Relaxed structures: Pm-3m MgAg(100) on I-42m Cu2WS4(001)

5 cells of MgAg(100) on 2 of Cu2WS4(001), with [02-1] along [110]; the film is strained by +3.9% and +3.9% in the plane and −4.5% along its normal. The learned potential PET-MAD placed the film on the substrate, for up to three pairs of terminations. DFT then relaxed up to 6 Å on each side of the interface, with the rest of the substrate held and the rest of the film rigid, and the same atoms of each slab alone.

The interface (20 Ag, 16 Cu, 20 Mg, 32 S and 8 W atoms), relaxed in r2SCAN+rVV10:
96
Lattice="5.3975 5.3975 0 -5.3975 5.3975 0 0 0 44.8" pbc="T T F"
S 1.407 1.408 7.051
S -1.409 3.987 7.051
S 3.988 3.987 7.051
S 1.407 6.806 7.051
W 2.698 2.698 8.338
W 2.698 8.096 8.338
Cu 0 2.694 8.354
Cu -2.701 5.398 8.35
Cu 2.697 5.398 8.35
Cu 0 8.092 8.354
S 1.409 3.984 9.636
S -1.416 6.807 9.636
S 3.982 6.808 9.636
S 1.409 9.381 9.636
S 1.288 1.288 12.169
S -1.288 4.109 12.169
S 4.109 4.109 12.169
S 1.288 6.685 12.169
W 0 0 13.457
Cu 0 2.699 13.457
Cu -2.699 5.397 13.457
W 0 5.397 13.457
Cu 2.699 5.397 13.457
Cu 0 8.096 13.457
S -1.288 1.288 14.746
S -4.109 4.109 14.746
S 1.288 4.109 14.746
S -1.288 6.685 14.746
S 1.411 1.411 17.221
S -1.411 3.987 17.221
S 3.987 3.987 17.221
S 1.411 6.808 17.221
W -2.699 2.699 18.51
Cu 0 2.699 18.51
W 2.699 2.699 18.51
Cu -2.699 5.397 18.51
Cu 2.699 5.397 18.51
Cu 0 8.096 18.51
S -1.411 1.411 19.798
S -3.987 3.987 19.798
S 1.411 3.987 19.798
S -1.411 6.808 19.798
S 1.41 6.71 22.245
S -1.295 4.007 22.256
S -4.042 6.741 22.251
S -1.306 9.47 22.256
W -5.345 5.385 23.423
W 0.041 5.38 23.4
Cu -2.664 5.361 23.497
Cu 0.071 8.091 23.507
Cu 0.019 2.676 23.569
Cu 2.754 5.414 23.578
S -1.249 6.665 24.781
S 1.275 9.518 24.938
S 1.266 4.212 24.977
S -1.115 1.178 25.059
Mg -0.438 10.27 27.041
Mg 0.516 2.681 27.08
Mg 1.589 5.773 27.136
Mg -2.792 3.792 27.155
Mg -1.573 6.956 27.22
Ag 2.787 3.705 28.643
Ag -0.601 4.757 28.661
Ag -3.77 5.987 28.658
Ag 3.723 7.022 28.683
Ag 0.566 7.998 28.667
Mg -0.516 10.223 30.147
Mg 0.553 2.672 30.175
Mg -2.737 3.76 30.207
Mg 1.617 5.843 30.18
Mg -1.595 6.966 30.227
Ag 2.703 3.733 31.784
Ag -0.535 4.813 31.784
Ag -3.773 5.892 31.784
Ag 3.783 6.972 31.784
Ag 0.545 8.051 31.784
Mg 0.544 2.654 33.353
Mg -2.694 3.733 33.353
Mg 1.624 5.892 33.353
Mg -1.615 6.972 33.353
Mg -0.535 10.21 33.353
Ag 2.703 3.735 34.891
Ag -0.535 4.815 34.891
Ag -3.774 5.894 34.891
Ag 3.783 6.974 34.891
Ag 0.544 8.053 34.891
Mg 0.544 2.653 36.497
Mg -2.695 3.733 36.497
Mg 1.623 5.892 36.497
Mg -1.615 6.971 36.497
Mg -0.536 10.21 36.497
Ag 2.703 3.733 37.909
Ag -0.536 4.812 37.909
Ag -3.774 5.892 37.909
Ag 3.782 6.971 37.909
Ag 0.544 8.051 37.909

The strained slab of Pm-3m MgAg(100) alone (20 Ag and 20 Mg atoms), relaxed in r2SCAN+rVV10:
40
Lattice="5.3975 5.3975 0 -5.3975 5.3975 0 0 0 24" pbc="T T F"
Mg 0.589 2.644 6.559
Mg -2.654 3.722 6.561
Mg 1.673 5.875 6.563
Mg -1.566 6.956 6.557
Mg -0.488 10.199 6.563
Ag 2.753 3.712 8.037
Ag -0.493 4.799 8.037
Ag -3.726 5.886 8.037
Ag 3.829 6.964 8.037
Ag 0.588 8.034 8.037
Mg 0.59 2.642 9.623
Mg -2.651 3.721 9.622
Mg 1.671 5.877 9.621
Mg -1.568 6.957 9.624
Mg -0.489 10.198 9.621
Ag 2.749 3.72 11.247
Ag -0.49 4.8 11.247
Ag -3.728 5.879 11.247
Ag 3.828 6.959 11.247
Ag 0.59 8.038 11.247
Mg 0.59 2.641 12.816
Mg -2.649 3.72 12.816
Mg 1.669 5.879 12.816
Mg -1.569 6.959 12.816
Mg -0.49 10.197 12.816
Ag 2.748 3.722 14.354
Ag -0.49 4.801 14.354
Ag -3.729 5.881 14.354
Ag 3.828 6.96 14.354
Ag 0.589 8.04 14.354
Mg 0.589 2.64 15.96
Mg -2.649 3.719 15.96
Mg 1.669 5.878 15.96
Mg -1.57 6.958 15.96
Mg -0.49 10.196 15.96
Ag 2.748 3.72 17.372
Ag -0.491 4.799 17.372
Ag -3.729 5.879 17.372
Ag 3.827 6.958 17.372
Ag 0.589 8.038 17.372

The interface (20 Ag, 16 Cu, 20 Mg, 32 S and 8 W atoms), relaxed in r2SCAN+rVV10:
96
Lattice="5.3975 5.3975 0 -5.3975 5.3975 0 0 0 44.8" pbc="T T F"
S 1.407 1.408 7.051
S -1.409 3.987 7.051
S 3.988 3.987 7.051
S 1.407 6.806 7.051
W 2.698 2.698 8.338
Cu -2.701 5.398 8.35
Cu 2.697 5.398 8.35
W 2.698 8.096 8.338
Cu 0 2.694 8.353
Cu 0 8.092 8.353
S 1.409 3.984 9.636
S -1.416 6.807 9.636
S 3.982 6.808 9.636
S 1.409 9.381 9.636
S 1.288 1.288 12.168
S -1.288 4.109 12.168
S 4.109 4.109 12.168
S 1.288 6.685 12.168
W 0 0 13.457
Cu 0 2.699 13.457
Cu -2.699 5.397 13.457
W 0 5.397 13.457
Cu 2.699 5.397 13.457
Cu 0 8.096 13.457
S -1.288 1.288 14.746
S -4.109 4.109 14.746
S 1.288 4.109 14.746
S -1.288 6.685 14.746
S 1.411 1.411 17.221
S -1.411 3.987 17.221
S 3.987 3.987 17.221
S 1.411 6.808 17.221
W -2.699 2.699 18.509
Cu 0 2.699 18.509
W 2.699 2.699 18.509
Cu -2.699 5.397 18.509
Cu 2.699 5.397 18.509
Cu 0 8.096 18.509
S -1.411 1.411 19.798
S -3.987 3.987 19.798
S 1.411 3.987 19.798
S -1.411 6.808 19.798
S -1.313 4.125 22.248
S -4.023 6.723 22.211
S 1.309 6.727 22.233
S -1.275 9.438 22.213
W -5.377 5.411 23.408
Cu 2.717 5.371 23.443
Cu 0.038 2.716 23.468
W 0.024 5.407 23.482
Cu -2.673 5.444 23.569
Cu 0.031 8.106 23.561
S -1.288 1.3 24.725
S 1.321 4.11 24.826
S -4.148 4.225 24.914
S -1.201 6.657 24.941
Ag 2.701 3.889 27.11
Ag -0.559 4.856 27.096
Ag -3.801 5.886 27.129
Ag 0.487 8.135 27.097
Ag 3.806 6.951 27.192
Mg 0.548 2.708 28.612
Mg -2.673 3.749 28.634
Mg 1.587 5.989 28.619
Mg -1.641 7.04 28.603
Mg -0.546 10.235 28.639
Ag -1.608 1.608 30.143
Ag 2.679 3.802 30.128
Ag -3.773 5.927 30.133
Ag 0.531 8.108 30.14
Ag -0.533 4.878 30.151
Mg 0.54 2.706 31.73
Mg -2.699 3.785 31.73
Mg 4.858 4.865 31.73
Mg 1.619 5.944 31.73
Mg -1.619 7.023 31.73
Ag -1.619 1.626 33.299
Ag 2.699 3.785 33.299
Ag -0.54 4.864 33.299
Ag -3.778 5.944 33.299
Ag 0.54 8.103 33.299
Mg 0.541 2.705 34.819
Mg -2.697 3.785 34.819
Mg 4.859 4.865 34.819
Mg 1.621 5.944 34.819
Mg -1.618 7.023 34.819
Ag -1.618 1.625 36.43
Ag 2.7 3.784 36.43
Ag -0.538 4.864 36.43
Ag -3.777 5.943 36.43
Ag 0.541 8.102 36.43
Mg 0.54 2.705 37.894
Mg -2.698 3.785 37.894
Mg 4.858 4.864 37.894
Mg 1.62 5.944 37.894
Mg -1.619 7.023 37.894

The strained slab of Pm-3m MgAg(100) alone (20 Ag and 20 Mg atoms), relaxed in r2SCAN+rVV10:
40
Lattice="5.3975 5.3975 0 -5.3975 5.3975 0 0 0 24" pbc="T T F"
Ag -1.601 1.633 6.603
Ag 2.717 3.792 6.603
Ag -0.522 4.871 6.603
Ag -3.76 5.951 6.603
Ag 0.558 8.11 6.603
Mg 0.558 2.712 8.058
Mg -2.681 3.792 8.058
Mg 1.637 5.951 8.058
Mg -1.601 7.03 8.058
Mg -0.522 10.269 8.058
Ag -1.601 1.633 9.632
Ag 2.717 3.792 9.632
Ag -0.522 4.871 9.632
Ag -3.76 5.951 9.632
Ag 0.558 8.11 9.632
Mg 0.558 2.712 11.197
Mg -2.681 3.791 11.197
Mg 1.637 5.95 11.197
Mg -1.601 7.03 11.197
Mg -0.522 10.268 11.197
Ag -1.601 1.632 12.766
Ag 2.717 3.791 12.766
Ag -0.522 4.871 12.766
Ag -3.76 5.95 12.766
Ag 0.558 8.109 12.766
Mg 0.559 2.712 14.285
Mg -2.679 3.791 14.285
Mg 1.639 5.95 14.285
Mg -1.6 7.03 14.285
Mg -0.52 10.268 14.285
Ag -1.6 1.632 15.896
Ag 2.718 3.791 15.896
Ag -0.521 4.87 15.896
Ag -3.759 5.95 15.896
Ag 0.559 8.109 15.896
Mg 0.558 2.711 17.36
Mg -2.68 3.791 17.36
Mg 1.638 5.95 17.36
Mg -1.601 7.029 17.36
Mg -0.521 10.268 17.36
